Relaxed structures: R-3m RbYS2(10-14) on Pnnm FeSe2(010)

3 cells of RbYS2(10-14) on 6 of FeSe2(010), with [12-3-1] along [100]; the film is strained by −2.4% and −3.4% in the plane and +1.3% along its normal. The learned potential PET-MAD placed the film on the substrate, for up to three pairs of terminations. DFT then relaxed up to 6 Å on each side of the interface, with the rest of the substrate held and the rest of the film rigid, and the same atoms of each slab alone.

The interface (48 Fe, 21 Rb, 42 S, 96 Se and 21 Y atoms), relaxed in r2SCAN+rVV10:
228
Lattice="0 9.5407 0 -10.7149 -4.7704 0 0 0 57.6" pbc="T T F"
Se -7.144 -1.026 7.224
Se -3.573 -1.026 7.224
Se -7.144 3.744 7.224
Se -3.573 3.744 7.224
Se -0.001 3.744 7.224
Se -0.001 8.515 7.224
Fe -8.931 -2.292 8.125
Fe -5.359 -2.293 8.125
Fe -8.931 2.478 8.125
Fe -5.359 2.478 8.125
Fe -1.788 2.478 8.125
Fe -1.788 7.248 8.125
Se -7.145 1.02 8.701
Se -3.573 1.02 8.701
Se -0.001 1.02 8.701
Se -7.145 5.79 8.701
Se -3.573 5.79 8.701
Se -0.001 5.791 8.701
Se -8.931 -1.355 10.133
Se -5.359 -1.355 10.133
Se -8.931 3.416 10.133
Se -5.359 3.416 10.133
Se -1.788 3.416 10.133
Se -1.788 8.186 10.133
Fe -7.145 -0.006 10.887
Fe -3.573 -0.006 10.887
Fe -7.145 4.764 10.887
Fe -3.573 4.764 10.887
Fe -0.001 4.764 10.887
Fe -0.001 9.534 10.887
Se -8.931 -3.403 11.634
Se -8.931 1.367 11.634
Se -5.359 1.367 11.634
Se -1.788 1.367 11.634
Se -5.359 6.138 11.634
Se -1.788 6.138 11.634
Se -7.143 -1.018 13.003
Se -3.572 -1.018 13.003
Se -7.143 3.752 13.003
Se -3.572 3.752 13.003
Se 0 3.752 13.003
Se 0 8.523 13.003
Fe -8.929 -2.385 13.753
Fe -5.357 -2.385 13.753
Fe -8.929 2.385 13.753
Fe -5.357 2.385 13.753
Fe -1.786 2.385 13.753
Fe -1.786 7.156 13.753
Se -7.143 1.018 14.503
Se -3.572 1.018 14.503
Se 0 1.018 14.503
Se -7.143 5.788 14.503
Se -3.572 5.788 14.503
Se 0 5.788 14.503
Se -8.929 -1.367 15.875
Se -5.357 -1.367 15.875
Se -8.929 3.403 15.875
Se -5.357 3.403 15.875
Se -1.786 3.403 15.875
Se -1.786 8.174 15.875
Fe -7.143 0 16.626
Fe -3.572 0 16.626
Fe 0 0 16.626
Fe -7.143 4.77 16.626
Fe -3.572 4.77 16.626
Fe 0 4.77 16.626
Se -8.929 -3.403 17.376
Se -8.929 1.367 17.376
Se -5.357 1.367 17.376
Se -1.786 1.367 17.376
Se -5.357 6.137 17.376
Se -1.786 6.137 17.376
Se -7.143 -1.018 18.748
Se -3.572 -1.018 18.748
Se -7.143 3.752 18.748
Se -3.572 3.752 18.748
Se 0 3.752 18.748
Se 0 8.523 18.748
Fe -8.929 -2.385 19.498
Fe -5.357 -2.385 19.498
Fe -8.929 2.385 19.498
Fe -5.357 2.385 19.498
Fe -1.786 2.385 19.498
Fe -1.786 7.156 19.498
Se -7.143 1.018 20.248
Se -3.572 1.018 20.248
Se 0 1.018 20.248
Se -7.143 5.788 20.248
Se -3.572 5.788 20.248
Se 0 5.788 20.248
Se -8.929 -1.367 21.62
Se -5.357 -1.367 21.62
Se -8.929 3.403 21.62
Se -5.357 3.403 21.62
Se -1.786 3.403 21.62
Se -1.786 8.174 21.62
Fe -7.143 0 22.371
Fe -3.572 0 22.371
Fe 0 0 22.371
Fe -7.143 4.77 22.371
Fe -3.572 4.77 22.371
Fe 0 4.77 22.371
Se -8.929 -3.403 23.121
Se -8.929 1.367 23.121
Se -5.357 1.367 23.121
Se -1.786 1.367 23.121
Se -5.357 6.137 23.121
Se -1.786 6.137 23.121
Se -10.71 -1.02 24.499
Se -7.147 -1.006 24.507
Se -3.573 -1.018 24.489
Se -10.711 3.747 24.488
Se -7.143 3.743 24.48
Se -3.569 3.746 24.484
Fe -8.921 2.375 25.234
Fe -5.361 2.379 25.222
Fe -1.786 7.15 25.243
Fe -8.927 -2.386 25.267
Fe -5.364 -2.38 25.252
Fe -1.779 2.379 25.264
Se -10.713 -3.744 25.996
Se -10.709 1.025 25.981
Se -7.139 1.018 26.013
Se -3.573 1.032 25.978
Se -7.142 5.804 25.98
Se -3.572 5.807 25.968
Se -5.348 3.416 27.343
Se -8.909 -1.357 27.443
Se -5.378 -1.339 27.423
Se -8.927 3.408 27.366
Se -1.771 3.432 27.4
Se -1.799 8.183 27.38
Fe -0.004 0.03 28.016
Fe -10.705 0.053 28.022
Fe -3.588 0.06 28.006
Fe -7.127 4.836 28.004
Fe -3.553 4.826 27.977
Fe -7.143 0.061 28.154
Se -8.925 -3.466 28.901
Se -1.793 1.22 28.915
Se -8.935 1.434 28.876
Se -5.341 1.441 28.868
Se -5.302 6.096 28.88
Se -1.778 6.079 28.865
S -7.333 -0.626 30.483
Rb -7.031 2.853 31.56
S -0.458 3.127 31.621
Rb -3.39 4.547 31.623
Y -8.72 -2.655 31.807
Rb -10.535 1.424 31.779
S -4.188 1.397 31.92
Y -5.09 -1.103 31.968
Y -1.634 0.723 31.995
S -9.81 4.466 32.071
S -2.581 7.684 32.101
S -6.204 5.948 32.216
S -8.748 -2.5 34.574
S -5.221 -0.963 34.644
S -1.604 0.657 34.706
Rb -8.009 0.559 34.889
Rb -0.859 3.733 34.86
Y -9.773 4.526 34.86
Y -6.215 6.059 34.885
Y -2.631 7.682 34.883
Rb -4.428 2.132 34.968
S -7.256 3.577 35.123
S -3.652 5.199 35.127
S -0.085 6.796 35.109
S -9.816 4.587 37.653
S -6.244 6.177 37.653
S -2.672 7.767 37.653
Rb -9.054 -1.884 37.901
Rb -5.482 -0.294 37.901
Rb -1.911 1.296 37.901
Y -7.27 3.68 37.901
Y -3.699 5.27 37.901
Y -0.127 6.86 37.901
S -8.294 1.184 38.15
S -4.722 2.774 38.15
S -1.151 4.364 38.15
S -7.297 3.751 40.678
S -3.725 5.341 40.678
S -0.154 6.931 40.678
Rb -10.107 -4.311 40.926
Rb -6.535 -2.72 40.926
Rb -2.964 -1.13 40.926
Y -8.324 1.254 40.926
Y -4.752 2.844 40.926
Y -1.18 4.434 40.926
S -9.347 -1.242 41.175
S -5.775 0.348 41.175
S -2.204 1.938 41.175
S -8.35 1.325 43.703
S -4.779 2.915 43.703
S -1.207 4.505 43.703
Y -9.377 -1.173 43.952
Y -5.805 0.418 43.952
Y -2.233 2.008 43.952
Rb -7.589 4.394 43.952
Rb -4.017 5.984 43.952
Rb -0.445 7.574 43.952
S -10.4 -3.668 44.2
S -6.828 -2.078 44.2
S -3.257 -0.488 44.2
S -9.403 -1.106 46.743
S -5.832 0.484 46.743
S -2.26 2.074 46.743
Y -10.443 -3.574 46.983
Y -6.871 -1.984 46.983
Y -3.3 -0.394 46.983
Rb -8.622 1.925 47.019
Rb -5.051 3.515 47.019
Rb -1.479 5.105 47.019
S -7.878 5.021 47.116
S -4.307 6.611 47.116
S -0.735 8.202 47.116
S -10.422 -3.616 49.762
S -6.851 -2.026 49.762
S -3.279 -0.436 49.762
Y -7.858 4.977 49.767
Y -4.287 6.567 49.767
Y -0.715 8.157 49.767
S -8.938 2.602 50.255
S -5.366 4.192 50.255
S -1.794 5.783 50.255
Rb -9.664 -0.535 50.357
Rb -6.092 1.055 50.357
Rb -2.52 2.645 50.357

The strained slab of R-3m RbYS2(10-14) alone (21 Rb, 42 S and 21 Y atoms), relaxed in r2SCAN+rVV10:
84
Lattice="0 9.5407 0 -10.7149 -4.7704 0 0 0 32" pbc="T T F"
Rb -10.522 1.455 6.58
Rb -6.95 3.045 6.58
Rb -3.378 4.635 6.58
S -7.678 -0.098 6.675
S -4.106 1.493 6.675
S -0.534 3.083 6.675
Y -8.757 -2.475 7.161
Y -5.185 -0.885 7.161
Y -1.614 0.705 7.161
S -9.766 4.533 7.165
S -6.194 6.123 7.165
S -2.623 7.714 7.165
S -8.738 -2.517 9.805
S -5.167 -0.927 9.805
S -1.595 0.663 9.805
Rb -7.992 0.581 9.923
Rb -4.42 2.171 9.923
Rb -0.848 3.761 9.923
Y -9.746 4.489 9.947
Y -6.174 6.079 9.947
Y -2.603 7.669 9.947
S -7.213 3.612 10.176
S -3.642 5.202 10.176
S -0.07 6.792 10.176
S -9.79 4.585 12.724
S -6.218 6.175 12.724
S -2.647 7.765 12.724
Rb -9.028 -1.886 12.973
Rb -5.457 -0.296 12.973
Rb -1.885 1.294 12.973
Y -7.245 3.678 12.973
Y -3.673 5.268 12.973
Y -0.101 6.858 12.973
S -8.268 1.182 13.221
S -4.696 2.772 13.221
S -1.125 4.362 13.221
S -7.271 3.749 15.749
S -3.7 5.339 15.749
S -0.128 6.929 15.749
Rb -10.081 -4.312 15.998
Rb -6.51 -2.722 15.998
Rb -2.938 -1.132 15.998
Y -8.298 1.252 15.998
Y -4.726 2.842 15.998
Y -1.155 4.432 15.998
S -9.321 -1.244 16.246
S -5.75 0.346 16.246
S -2.178 1.936 16.246
S -8.325 1.323 18.774
S -4.753 2.913 18.774
S -1.181 4.503 18.774
Y -9.351 -1.174 19.023
Y -5.779 0.416 19.023
Y -2.208 2.006 19.023
Rb -7.563 4.392 19.023
Rb -3.991 5.982 19.023
Rb -0.42 7.573 19.023
S -10.374 -3.67 19.272
S -6.803 -2.08 19.272
S -3.231 -0.49 19.272
S -9.378 -1.108 21.814
S -5.806 0.482 21.814
S -2.234 2.072 21.814
Y -10.417 -3.576 22.054
Y -6.846 -1.986 22.054
Y -3.274 -0.396 22.054
Rb -8.597 1.923 22.09
Rb -5.025 3.513 22.09
Rb -1.453 5.103 22.09
S -7.852 5.019 22.187
S -4.281 6.609 22.187
S -0.709 8.2 22.187
S -10.396 -3.618 24.833
S -6.825 -2.028 24.833
S -3.253 -0.438 24.833
Y -7.832 4.975 24.839
Y -4.261 6.565 24.839
Y -0.689 8.155 24.839
S -8.912 2.6 25.326
S -5.34 4.191 25.326
S -1.768 5.781 25.326
Rb -9.638 -0.537 25.428
Rb -6.066 1.053 25.428
Rb -2.494 2.643 25.428
